Relaxed point defects in Sc11Ta3O24 (P1)

Each is one defect in a periodic cell, named by the atoms that it adds and removes. Nearby atoms may have rearranged, and its site needn't be the most stable one. Unless it was free, the lattice is the bulk crystal's, which may come from another functional.

O in place of one Ta atom (O73Sc33Ta8, charge -1), loosely relaxed in r2SCAN:
114
Lattice="-5.4478 1.8824 7.2974 -7.8868 5.6348 -7.3129 -10.2597 -7.5131 0.0063" pbc="T T T"
Sc -10.808 3.113 -6.875
O -16.719 -0.395 -6.466
Sc -12.941 0.664 -6.003
O -9.032 3.806 -5.95
Sc -15.206 -1.65 -5.64
O -11.051 1.668 -5.382
O -11.572 4.236 -5.265
Ta -7.383 3.013 -5.249
Sc -17.799 0.155 -4.763
Sc -9.816 5.305 -4.552
O -13.655 -0.756 -4.541
O -13.572 1.861 -4.471
O -8.321 1.566 -4.278
O -16.329 1.919 -4.209
O -16.186 -0.852 -3.912
Sc -11.897 2.737 -3.833
O -7.661 4.055 -3.63
O -18.871 -0.963 -3.258
Sc -14.632 0.537 -3.289
O -10.977 -0.975 -3.194
Sc -6.909 0.333 -3.216
O -12.833 -3.25 -2.804
O -10.413 4.246 -2.847
O -18.315 1.593 -2.596
O -10.455 1.572 -2.586
Sc -8.996 -2.155 -2.369
Sc -16.839 -2.086 -2.386
O -15.261 -3.687 -2.282
O -5.112 1.007 -2.256
O -12.851 3.826 -2.293
Sc -8.82 2.923 -2.203
Sc -11.229 -4.603 -2.139
O -13.015 0.94 -2.057
Sc -16.819 2.983 -2.096
O -7.139 -1.195 -1.723
O -14.933 -1.231 -1.56
Ta -11.301 0.147 -1.579
Ta -19.202 0.152 -1.616
Ta -3.435 0.159 -1.617
O -15.556 1.448 -1.585
O -7.659 1.412 -1.557
O -12.502 6.292 -1.616
Ta -13.807 -2.74 -1.18
Ta -11.372 4.733 -1.21
O -15.236 4.036 -1.119
O -9.78 -3.549 -0.954
O -17.536 -0.711 -0.959
O -7.363 3.998 -1.012
Ta -6.013 -2.63 -0.899
Sc -13.809 2.499 -0.862
Sc -5.909 2.461 -0.862
O -20.186 -1.447 -0.818
O -4.297 -1.417 -0.82
O -9.709 -0.823 -0.8
O -12.331 -1.433 -0.741
O -12.337 -3.954 -0.392
O -9.946 3.542 -0.423
O -17.754 3.627 -0.362
Sc -7.811 -0.056 -0.017
Sc -23.553 0.021 -0.007
Sc -15.735 0.04 -0.017
O -3.745 1.16 0.048
O -19.466 1.047 0.094
O -11.546 1.134 0.104
O -6.863 -3.876 0.244
O -12.505 3.908 0.233
O -14.871 -3.65 0.267
Sc -10.877 -2.563 0.441
Sc -18.692 -2.518 0.444
O -6.304 -1.295 0.634
O -6.431 1.424 0.794
O -14.286 1.485 0.792
O -14.331 -1.16 1.152
O -11.909 6.378 1.161
Sc -12.852 -5.042 1.299
Sc -10.366 2.413 1.278
O -11.35 -6.53 1.4
O -16.918 -1.861 1.376
O -8.933 0.896 1.431
O -16.818 0.969 1.415
O -8.904 -1.941 1.516
Sc -4.955 0.097 1.5
Sc -12.783 0.198 1.586
O -8.649 3.51 1.922
O -11.119 -3.957 1.981
Ta -15.26 -2.616 2.061
O -19.441 -1.399 2.067
O -11.508 -1.367 2.064
O -7.921 -2.505 2.412
Sc -15.327 2.018 2.569
Sc -7.418 1.984 2.557
O -11.194 3.94 2.613
O -13.619 -3.558 2.694
O -11.235 1.204 2.733
O -3.364 1.166 2.698
Sc -17.649 -0.321 2.777
Sc -9.826 -0.29 2.894
O -16.14 -4.139 2.958
O -5.87 0.724 3.284
O -13.794 0.791 3.3
O -7.923 -1.523 3.505
Sc -9.427 4.626 3.521
Sc -11.839 -2.796 3.623
O -15.577 -1.617 3.693
Sc -14.694 -5.262 4.042
O -8.493 0.894 4.072
O -10.48 -1.319 4.571
O -8.007 3.486 4.659
Sc -6.481 -0.193 4.945
O -12.963 -4.606 5.072
O -12.905 -1.76 5.077
O -15.486 -4.24 5.721
O -7.177 1.235 6.327
Sc -13.71 -3.131 6.475

O in place of one Ta atom (O73Sc33Ta8, charge -3), loosely relaxed in r2SCAN:
114
Lattice="-5.4478 1.8824 7.2974 -7.8868 5.6348 -7.3129 -10.2597 -7.5131 0.0063" pbc="T T T"
Sc -10.819 3.185 -6.9
O -16.688 -0.468 -6.535
Sc -12.804 0.559 -6.066
Sc -15.136 -1.782 -5.872
O -9.074 3.805 -5.941
O -11.048 1.628 -5.403
Ta -7.422 2.933 -5.328
O -11.586 4.229 -5.263
Sc -17.677 0.083 -4.779
O -13.632 -0.714 -4.654
O -13.614 2.043 -4.717
Sc -9.773 5.28 -4.518
O -16.156 1.497 -4.389
O -8.326 1.492 -4.256
O -16.152 -1.117 -3.997
Sc -11.829 2.639 -3.834
O -7.924 4.062 -3.596
O -10.985 -0.983 -3.259
Sc -14.74 0.327 -3.285
O -18.884 -0.936 -3.239
Sc -6.895 0.392 -3.244
O -10.558 4.173 -2.844
O -12.815 -3.203 -2.727
O -10.404 1.555 -2.648
O -18.265 1.669 -2.576
Sc -16.936 -2.158 -2.459
O -12.922 3.878 -2.489
Sc -8.972 -2.148 -2.372
O -12.941 1.053 -2.324
O -5.12 1.055 -2.255
O -15.245 -3.64 -2.22
Sc -11.218 -4.523 -2.068
Sc -16.672 2.949 -2.142
Sc -8.877 2.948 -2.068
O -11.605 4.138 -1.815
O -14.824 -1.158 -1.662
O -12.801 6.432 -1.673
O -7.062 -1.19 -1.624
Ta -19.185 0.148 -1.596
Ta -11.3 0.159 -1.648
Ta -3.473 0.209 -1.606
O -15.464 1.433 -1.612
O -7.639 1.421 -1.557
Ta -13.809 -2.683 -1.089
O -17.411 -0.603 -1.11
O -9.735 -3.49 -0.952
O -9.639 -0.686 -0.979
O -15.172 3.991 -0.986
O -7.304 4.043 -0.972
Sc -5.918 2.504 -0.854
O -12.26 -1.394 -0.759
O -4.504 -1.35 -0.767
Sc -13.694 2.472 -0.817
O -19.969 -1.128 -0.415
O -17.785 3.642 -0.413
O -12.331 -3.909 -0.332
O -9.723 3.465 -0.339
Sc -15.714 -0.013 -0.057
Sc -7.864 0.031 -0.008
O -11.625 1.132 0.025
O -19.507 1.379 -0.033
Sc -13.31 7.427 -0.03
O -3.761 1.199 0.069
O -7.05 -3.568 0.231
O -14.899 -3.673 0.282
Sc -18.77 -2.581 0.488
Sc -10.815 -2.518 0.494
O -12.636 3.627 0.522
O -14.306 1.388 0.776
O -6.436 1.456 0.783
O -14.284 -1.271 0.982
O -6.465 -1.166 1.112
Sc -10.519 2.576 1.214
O -11.976 6.362 1.248
Sc -12.797 -5.068 1.335
O -11.352 -6.567 1.421
O -16.895 -1.827 1.364
O -9.045 -1.819 1.41
O -16.815 0.936 1.369
O -8.975 0.971 1.387
Sc -12.785 0.166 1.554
Sc -4.916 0.191 1.591
O -11.025 -3.996 1.971
Ta -15.261 -2.664 2.069
Ta -7.387 -2.607 2.067
O -11.553 -1.378 2.09
O -8.716 3.523 2.058
O -19.399 -1.409 2.19
Sc -7.464 2 2.525
O -13.557 -3.497 2.613
Sc -15.274 1.997 2.554
O -11.26 1.207 2.69
O -3.381 1.17 2.73
Sc -17.646 -0.354 2.786
Sc -9.817 -0.268 2.776
O -11.232 4.009 2.751
O -16.136 -4.151 2.928
O -13.761 0.741 3.307
O -5.954 0.756 3.266
Sc -11.797 -2.904 3.578
Sc -9.437 4.651 3.61
O -15.54 -1.617 3.69
O -7.635 -1.626 3.708
O -8.575 0.952 4.073
Sc -14.774 -5.406 4.188
O -10.4 -1.32 4.497
O -7.975 3.515 4.778
O -12.943 -4.616 5.001
O -12.827 -1.792 5.022
Sc -6.569 -0.16 4.969
O -15.474 -4.146 5.743
Ta -11.375 -0.823 6.131
Sc -13.69 -3.198 6.443
O -7.383 1.145 6.459

O in place of one Ta atom (O73Sc33Ta8, charge -5), loosely relaxed in r2SCAN:
114
Lattice="-5.4478 1.8824 7.2974 -7.8868 5.6348 -7.3129 -10.2597 -7.5131 0.0063" pbc="T T T"
Sc -10.825 3.193 -6.851
O -16.714 -0.493 -6.53
Sc -12.818 0.618 -6.006
O -9 3.888 -5.967
Sc -15.129 -1.772 -5.888
O -11.658 4.334 -5.35
O -11.079 1.688 -5.336
Ta -7.393 2.961 -5.284
Sc -17.718 0.075 -4.794
O -13.667 -0.702 -4.655
O -13.64 2.082 -4.675
Sc -9.947 5.445 -4.583
O -16.194 1.495 -4.432
O -8.367 1.521 -4.214
O -16.182 -1.099 -3.985
Sc -11.804 2.933 -3.705
O -9.883 3.752 -3.551
O -7.395 3.877 -3.495
O -18.948 -0.923 -3.285
O -10.973 -0.936 -3.277
Sc -14.79 0.334 -3.281
Sc -6.893 0.405 -3.263
O -10.833 4.628 -2.806
O -12.779 -3.151 -2.693
O -18.28 1.67 -2.557
Sc -16.744 -2.22 -2.393
Sc -8.985 -2.142 -2.367
O -10.479 1.654 -2.434
O -13.189 3.572 -2.427
O -13.034 0.829 -2.252
O -5.127 1.067 -2.276
Sc -11.227 -4.536 -2.066
O -15.152 -3.688 -2.129
Sc -16.708 2.972 -2.077
Sc -8.77 2.953 -2.029
O -14.862 -1.198 -1.655
Ta -11.335 0.177 -1.655
O -7.087 -1.196 -1.624
Ta -19.188 0.131 -1.61
Ta -3.472 0.169 -1.621
O -15.522 1.419 -1.611
O -12.724 6.347 -1.608
O -7.616 1.385 -1.528
O -17.424 -0.622 -1.125
O -9.74 -3.522 -0.951
Ta -13.774 -2.664 -1.011
O -9.667 -0.741 -0.967
O -15.232 3.958 -0.89
O -7.235 4.031 -0.874
O -4.524 -1.352 -0.784
Sc -5.854 2.442 -0.811
Sc -13.664 2.463 -0.833
O -12.238 -1.423 -0.685
O -19.949 -1.1 -0.371
O -9.729 3.509 -0.355
O -17.819 3.663 -0.372
O -12.312 -3.934 -0.347
Sc -15.748 -0.009 -0.045
Sc -7.924 0.004 0.009
O -11.676 1.118 0.047
O -3.853 1.219 0.029
O -19.523 1.406 -0.045
Sc -13.348 7.368 0.01
O -7.087 -3.561 0.257
O -14.836 -3.725 0.361
Sc -18.766 -2.582 0.501
Sc -10.779 -2.502 0.492
O -12.607 3.586 0.576
O -14.347 1.352 0.796
O -6.5 1.472 0.827
O -14.296 -1.314 0.926
O -6.497 -1.161 1.106
Sc -10.575 2.582 1.163
O -11.937 6.35 1.231
O -11.417 -6.481 1.339
Sc -12.873 -4.976 1.31
O -16.892 -1.778 1.385
O -9.046 -1.798 1.391
O -16.855 0.97 1.365
O -9.016 0.973 1.378
Sc -12.805 0.156 1.556
Sc -5.004 0.253 1.586
O -11.05 -3.973 1.987
Ta -15.281 -2.669 2.097
Ta -7.389 -2.599 2.119
O -11.559 -1.381 2.101
O -8.687 3.538 2.053
O -19.412 -1.405 2.23
Sc -15.29 2.028 2.516
O -13.551 -3.401 2.645
Sc -7.52 1.994 2.569
O -11.299 1.191 2.675
O -3.506 1.304 2.664
O -11.188 3.927 2.703
Sc -17.674 -0.324 2.81
Sc -9.836 -0.278 2.779
O -16.142 -4.159 2.936
O -13.781 0.746 3.31
O -6.014 0.719 3.341
Sc -11.79 -2.872 3.592
Sc -9.457 4.615 3.615
O -15.549 -1.608 3.704
O -7.795 -1.583 3.713
O -8.742 1.021 4.021
Sc -14.824 -5.461 4.264
O -10.444 -1.32 4.524
O -7.973 3.502 4.764
O -12.976 -4.647 5.012
O -12.848 -1.803 5.047
Sc -6.384 -0.405 5.023
O -15.506 -4.187 5.755
Ta -11.413 -0.816 6.162
O -7.382 1.116 6.402
Sc -13.691 -3.224 6.456

O in place of one Ta atom (O73Sc33Ta8, charge -7), loosely relaxed in r2SCAN:
114
Lattice="-5.4478 1.8824 7.2974 -7.8868 5.6348 -7.3129 -10.2597 -7.5131 0.0063" pbc="T T T"
Sc -10.734 3.202 -6.966
O -16.656 -0.487 -6.496
Sc -12.798 0.591 -6.006
O -8.93 3.844 -6.001
Sc -15.091 -1.781 -5.86
O -11.39 4.394 -5.496
O -11.049 1.723 -5.373
Ta -7.345 2.95 -5.261
Sc -17.646 0.15 -4.776
Sc -9.86 0.189 -4.698
O -13.638 -0.781 -4.627
O -13.65 1.813 -4.585
Sc -9.754 5.298 -4.544
O -16.139 1.626 -4.347
O -8.345 1.564 -4.169
O -16.156 -1.065 -3.967
Sc -11.845 3.035 -3.842
O -7.623 4.043 -3.561
O -18.895 -0.871 -3.263
Sc -14.754 0.376 -3.298
O -10.966 -0.996 -3.243
Sc -6.871 0.413 -3.211
O -10.292 4.101 -3.124
O -12.798 -3.173 -2.676
O -10.472 1.547 -2.593
O -18.278 1.69 -2.542
Sc -16.785 -2.186 -2.385
Sc -8.985 -2.138 -2.364
O -5.132 1.078 -2.189
O -15.195 -3.683 -2.138
O -13.067 0.735 -2.144
Sc -16.722 2.985 -2.102
Sc -8.928 3 -2.144
O -12.799 3.495 -2.132
Sc -11.234 -4.52 -2.004
O -7.094 -1.171 -1.73
O -14.876 -1.218 -1.612
Ta -19.176 0.141 -1.599
Ta -11.333 0.163 -1.646
Ta -3.43 0.176 -1.575
O -15.514 1.421 -1.571
O -12.629 6.354 -1.628
O -7.663 1.428 -1.518
O -17.411 -0.603 -1.095
Ta -13.78 -2.67 -0.984
Ta -5.998 -2.631 -1.011
O -15.121 3.949 -0.977
O -9.731 -3.519 -0.91
O -4.413 -1.385 -0.87
O -9.664 -0.761 -0.945
O -7.273 4.047 -0.913
Sc -13.635 2.409 -0.765
Sc -5.913 2.44 -0.792
O -12.202 -1.468 -0.684
O -19.95 -1.122 -0.4
O -9.755 3.489 -0.357
O -17.796 3.673 -0.366
O -12.327 -3.954 -0.291
Sc -15.721 -0.002 -0.02
Sc -7.921 -0.003 -0.021
O -19.463 1.363 -0.001
Sc -13.306 7.344 -0.009
O -11.636 1.109 0.053
O -3.785 1.201 0.091
O -14.886 -3.702 0.353
O -7.044 -3.634 0.355
Sc -18.778 -2.599 0.483
Sc -10.7 -2.47 0.542
O -6.397 -1.323 0.677
O -12.566 3.526 0.677
O -14.239 -1.311 0.945
O -14.335 1.352 0.864
O -6.46 1.377 0.854
Sc -10.54 2.575 1.207
O -11.886 6.337 1.243
O -11.316 -6.489 1.37
Sc -12.817 -5.075 1.364
O -16.858 -1.761 1.371
O -8.897 -1.743 1.396
O -16.817 0.973 1.411
O -9.003 0.978 1.375
Sc -12.772 0.184 1.609
Sc -5.002 0.146 1.743
O -11.012 -3.942 2.02
O -8.708 3.552 2.045
Ta -15.252 -2.656 2.101
O -11.51 -1.364 2.116
Ta -7.175 -2.474 2.203
O -19.382 -1.432 2.22
Sc -7.52 2.021 2.568
O -13.544 -3.441 2.67
O -11.297 1.219 2.695
Sc -17.647 -0.348 2.82
O -3.426 1.202 2.769
O -11.172 3.982 2.798
O -16.165 -4.102 2.896
Sc -9.755 -0.301 2.852
O -5.691 -1.412 2.979
O -13.8 0.76 3.32
O -6.03 0.944 3.441
Sc -11.781 -2.837 3.641
O -15.541 -1.621 3.731
O -7.985 -1.481 3.749
Sc -9.411 4.638 3.66
O -8.783 1.141 3.99
Sc -14.794 -5.401 4.265
O -10.509 -1.286 4.567
O -7.957 3.541 4.783
Sc -6.147 -0.57 4.887
O -12.946 -4.595 5.058
O -12.859 -1.788 5.128
O -15.492 -4.17 5.786
O -7.317 1.142 6.388
Sc -13.678 -3.194 6.504

O in place of one Ta atom (O73Sc33Ta8, charge +2, atomic moments summing to 0.9 μB), loosely relaxed in r2SCAN:
114
Lattice="-5.4478 1.8824 7.2974 -7.8868 5.6348 -7.3129 -10.2597 -7.5131 0.0063" pbc="T T T"
Sc -7.918 5.6 -7.305
Sc -10.823 3.153 -6.926
O -16.737 -0.456 -6.468
Sc -12.802 0.529 -6.038
O -9.067 3.794 -5.937
Sc -15.22 -1.672 -5.705
O -11.102 1.695 -5.416
O -11.591 4.291 -5.307
Ta -7.412 3.06 -5.238
Sc -17.756 0.117 -4.737
O -13.627 2.075 -4.676
O -13.628 -0.713 -4.579
Sc -9.822 5.322 -4.546
O -16.197 1.541 -4.395
O -8.376 1.609 -4.216
O -16.183 -1.068 -3.936
Sc -11.871 2.87 -3.869
O -7.683 4.064 -3.606
Sc -6.878 0.394 -3.259
O -18.888 -0.968 -3.246
Sc -14.782 0.264 -3.234
O -9.608 -0.749 -3.124
O -10.427 4.208 -2.869
O -12.793 -3.176 -2.791
O -10.603 1.543 -2.69
O -18.265 1.578 -2.618
O -12.784 1.132 -2.421
O -15.268 -3.673 -2.264
Sc -16.823 -2.152 -2.334
O -5.139 1.044 -2.284
O -12.873 3.855 -2.333
Sc -11.225 -4.656 -2.196
Sc -16.666 2.921 -2.2
Sc -8.796 2.942 -2.159
Sc -8.858 -2.364 -2.135
O -11.493 0.697 -2.025
Ta -19.176 0.153 -1.652
O -14.915 -1.189 -1.594
O -7.034 -1.232 -1.583
Ta -3.477 0.171 -1.632
O -15.39 1.423 -1.637
O -7.641 1.413 -1.565
O -12.529 6.298 -1.613
Ta -11.394 4.778 -1.227
Ta -13.736 -2.71 -1.14
O -15.228 3.982 -1.037
O -7.38 3.98 -0.989
O -9.782 -3.689 -0.94
O -17.523 -0.673 -0.941
O -20.194 -1.421 -0.789
O -4.463 -1.407 -0.779
Sc -13.639 2.472 -0.843
Sc -5.844 2.512 -0.834
O -12.361 -4.059 -0.451
O -9.956 3.546 -0.454
O -12.458 -1.459 -0.449
O -17.798 3.541 -0.428
O -9.398 -1.239 -0.16
Sc -15.737 0.047 -0.018
Sc -7.736 0.128 0.009
O -19.511 1.169 0.045
O -3.832 1.179 0.032
O -11.845 1.425 0.003
O -12.508 3.999 0.219
O -14.857 -3.573 0.288
O -7.024 -3.615 0.257
Sc -10.984 -2.653 0.442
Sc -18.742 -2.566 0.461
O -14.295 1.472 0.773
O -6.433 1.538 0.841
O -9.109 -1.844 1.174
O -14.469 -1.069 1.219
O -6.488 -1.143 1.153
Sc -12.713 0.024 1.23
Sc -10.477 2.424 1.222
O -11.931 6.378 1.183
Sc -12.872 -5.077 1.281
O -11.387 -6.563 1.392
O -16.976 -1.924 1.402
O -8.984 0.957 1.388
O -16.789 0.945 1.526
Sc -4.948 0.235 1.615
O -8.746 3.529 1.945
O -11.139 -4.038 1.973
Ta -7.303 -2.681 2.034
Ta -15.275 -2.585 2.113
O -19.47 -1.398 2.079
O -11.547 -1.443 2.098
Sc -15.241 2.145 2.409
O -11.377 1.118 2.626
Sc -7.487 2.066 2.615
O -11.284 3.871 2.643
O -13.648 -3.554 2.674
Sc -17.741 -0.465 2.713
O -3.397 1.178 2.718
Sc -9.861 -0.286 2.774
O -16.195 -4.047 3.089
O -13.802 0.749 3.425
O -5.935 0.823 3.35
Sc -11.839 -2.915 3.555
O -7.778 -1.59 3.591
Sc -9.526 4.593 3.559
O -15.593 -1.53 3.727
O -8.66 0.937 4.047
Sc -14.747 -5.275 4.092
O -10.409 -1.376 4.483
O -8.055 3.472 4.66
Sc -6.599 -0.279 4.897
O -12.953 -4.636 5.033
O -12.802 -1.881 5.082
O -15.5 -4.289 5.76
Ta -11.318 -0.872 6.123
O -7.297 1.15 6.338
Sc -13.713 -3.279 6.491

O in place of one Ta atom (O73Sc33Ta8, charge +4, atomic moments summing to 0.9 μB), loosely relaxed in r2SCAN:
114
Lattice="-5.4478 1.8824 7.2974 -7.8868 5.6348 -7.3129 -10.2597 -7.5131 0.0063" pbc="T T T"
Sc -10.848 3.19 -6.917
O -16.748 -0.5 -6.464
Sc -12.836 0.553 -6.045
O -9.063 3.766 -5.935
Sc -15.221 -1.694 -5.716
O -11.11 1.709 -5.397
O -11.6 4.277 -5.278
Ta -7.41 3.051 -5.234
Sc -17.761 0.104 -4.745
O -13.627 -0.7 -4.589
O -13.636 2.072 -4.597
Sc -9.828 5.319 -4.527
O -16.207 1.536 -4.424
O -8.372 1.559 -4.214
O -16.175 -1.079 -3.942
Sc -11.837 2.852 -3.83
O -7.669 4.045 -3.608
Sc -14.805 0.266 -3.253
Sc -6.791 0.455 -3.277
O -18.872 -0.98 -3.24
O -9.829 -0.871 -3.248
O -12.772 -3.18 -2.806
O -10.428 4.187 -2.837
O -18.267 1.585 -2.611
O -10.52 1.48 -2.481
O -12.743 1.141 -2.411
Sc -16.811 -2.154 -2.336
O -5.124 1.069 -2.294
O -12.879 3.867 -2.331
Sc -11.219 -4.667 -2.171
O -15.242 -3.665 -2.249
Sc -16.712 2.936 -2.202
Sc -8.761 2.97 -2.113
Sc -8.868 -2.421 -2.046
O -7.069 -1.221 -1.669
Ta -19.175 0.146 -1.657
O -11.507 0.764 -1.741
O -14.892 -1.179 -1.584
Ta -3.465 0.183 -1.632
O -15.422 1.431 -1.644
O -7.611 1.414 -1.584
O -12.539 6.281 -1.608
Ta -13.73 -2.729 -1.159
Ta -11.395 4.782 -1.197
O -15.245 3.994 -1.03
O -7.347 3.984 -0.977
O -9.767 -3.724 -0.873
O -17.526 -0.697 -0.926
Sc -13.762 2.565 -0.916
O -20.192 -1.411 -0.792
O -4.482 -1.372 -0.766
Sc -5.815 2.509 -0.811
O -12.422 -1.465 -0.484
O -12.367 -4.059 -0.442
O -11.682 1.318 -0.379
O -17.799 3.574 -0.422
O -9.914 3.585 -0.43
O -9.403 -1.239 -0.16
Sc -15.743 0.018 -0.03
Sc -7.74 0.138 -0.001
O -19.528 1.176 0.039
O -3.859 1.202 0.027
Sc -13.368 7.477 -0.01
O -12.453 3.874 0.243
O -7.002 -3.623 0.281
O -14.855 -3.524 0.302
Sc -18.701 -2.518 0.449
Sc -10.978 -2.694 0.472
O -14.163 1.461 0.716
O -6.448 1.531 0.844
O -6.493 -1.161 1.103
Sc -12.681 -0.069 1.104
O -11.915 6.313 1.133
O -9.122 -1.819 1.187
Sc -10.412 2.522 1.231
Sc -12.875 -5.094 1.292
O -14.447 -1.015 1.308
O -11.398 -6.581 1.397
O -16.945 -1.876 1.415
O -9.01 0.979 1.37
O -16.77 0.984 1.479
Sc -4.957 0.225 1.613
O -8.743 3.545 1.946
O -11.154 -4.05 1.996
Ta -7.296 -2.678 2.055
Ta -15.268 -2.59 2.14
O -19.449 -1.387 2.077
O -11.567 -1.448 2.101
Sc -15.215 2.191 2.246
O -11.498 1.153 2.457
Sc -7.49 2.067 2.612
O -13.653 -3.57 2.685
Sc -17.744 -0.429 2.705
O -3.405 1.162 2.721
O -11.263 3.886 2.674
Sc -9.902 -0.265 2.752
O -16.2 -4.038 3.081
O -5.95 0.829 3.345
O -14.067 0.726 3.444
Sc -11.86 -2.928 3.581
O -7.789 -1.581 3.594
Sc -9.485 4.625 3.569
O -15.558 -1.544 3.785
O -8.718 0.963 4.029
Sc -14.744 -5.274 4.089
O -10.437 -1.344 4.49
O -8.039 3.476 4.666
Sc -6.597 -0.266 4.883
O -12.941 -4.639 5.02
O -12.819 -1.884 5.116
O -15.488 -4.3 5.76
Ta -11.324 -0.84 6.143
O -7.312 1.143 6.337
Sc -13.678 -3.318 6.515

O in place of one Ta atom (O73Sc33Ta8, charge -2, atomic moments summing to 0.9 μB), loosely relaxed in r2SCAN:
114
Lattice="-5.4478 1.8824 7.2974 -7.8868 5.6348 -7.3129 -10.2597 -7.5131 0.0063" pbc="T T T"
Sc -10.807 3.169 -6.904
O -16.694 -0.475 -6.531
Sc -12.81 0.55 -6.071
O -9.059 3.823 -5.968
Sc -15.138 -1.783 -5.864
O -11.035 1.627 -5.405
Ta -7.429 2.916 -5.316
O -11.565 4.218 -5.242
Sc -17.676 0.099 -4.766
O -13.641 -0.712 -4.653
O -13.602 2.053 -4.714
Sc -9.741 5.286 -4.535
O -16.149 1.498 -4.382
O -8.341 1.487 -4.241
O -16.163 -1.125 -3.995
Sc -11.838 2.638 -3.862
O -7.973 4.059 -3.592
O -10.993 -0.95 -3.272
Sc -14.747 0.31 -3.27
O -18.891 -0.931 -3.247
Sc -6.901 0.377 -3.235
O -10.589 4.28 -2.775
O -12.815 -3.203 -2.722
O -10.443 1.626 -2.617
O -18.267 1.659 -2.584
Sc -16.943 -2.172 -2.459
Sc -8.962 -2.159 -2.37
O -12.813 3.906 -2.376
O -5.118 1.035 -2.251
O -12.961 1.061 -2.318
O -15.247 -3.648 -2.211
Sc -11.225 -4.533 -2.067
Sc -16.676 2.932 -2.15
Sc -8.876 2.937 -2.038
O -11.622 4.558 -1.858
O -14.835 -1.166 -1.664
O -12.755 6.434 -1.694
O -7.053 -1.198 -1.621
Ta -19.188 0.143 -1.595
Ta -11.308 0.169 -1.65
Ta -3.467 0.208 -1.611
O -15.479 1.421 -1.596
O -7.643 1.414 -1.551
Ta -13.816 -2.682 -1.076
O -17.424 -0.626 -1.109
O -9.734 -3.512 -0.955
O -9.641 -0.682 -0.996
O -15.161 3.99 -1.003
O -7.311 4.027 -0.965
O -12.256 -1.388 -0.768
O -4.474 -1.362 -0.762
Sc -13.704 2.442 -0.791
Sc -5.915 2.491 -0.849
O -19.987 -1.135 -0.424
O -17.776 3.631 -0.414
O -12.328 -3.907 -0.335
O -9.766 3.478 -0.343
Sc -15.732 -0.037 -0.054
Sc -7.867 0.014 -0.003
O -11.64 1.136 0.028
O -19.511 1.37 -0.034
Sc -13.308 7.428 0.023
O -3.741 1.178 0.068
O -7.041 -3.585 0.235
O -14.891 -3.701 0.293
Sc -18.782 -2.583 0.484
Sc -10.813 -2.518 0.485
O -12.644 3.618 0.534
O -14.312 1.359 0.782
O -6.43 1.434 0.785
O -14.266 -1.308 0.954
O -6.446 -1.184 1.104
Sc -10.524 2.573 1.22
Sc -12.803 -5.057 1.326
O -11.976 6.351 1.254
O -11.346 -6.56 1.416
O -16.89 -1.818 1.354
O -9.033 -1.811 1.393
O -16.824 0.934 1.366
O -8.977 0.97 1.384
Sc -12.778 0.152 1.554
Sc -4.909 0.178 1.582
O -11.033 -3.993 1.967
Ta -15.268 -2.658 2.06
Ta -7.388 -2.619 2.051
O -11.549 -1.387 2.088
O -8.722 3.519 2.053
O -19.394 -1.41 2.185
Sc -15.272 1.978 2.54
Sc -7.467 1.994 2.512
O -13.577 -3.525 2.643
O -11.261 1.202 2.692
O -3.368 1.161 2.724
Sc -17.654 -0.348 2.793
Sc -9.822 -0.27 2.773
O -11.241 4.012 2.765
O -16.149 -4.151 2.911
O -13.762 0.727 3.305
O -5.933 0.754 3.272
Sc -11.797 -2.906 3.579
Sc -9.435 4.657 3.609
O -15.546 -1.617 3.686
O -7.622 -1.639 3.7
Sc -14.747 -5.335 4.105
O -8.55 0.93 4.073
O -10.396 -1.323 4.497
O -7.979 3.513 4.768
Sc -6.63 -0.172 4.929
O -12.947 -4.621 5.003
O -12.822 -1.798 5.029
O -15.486 -4.194 5.735
Ta -11.365 -0.829 6.135
Sc -13.686 -3.209 6.445
O -7.331 1.151 6.415
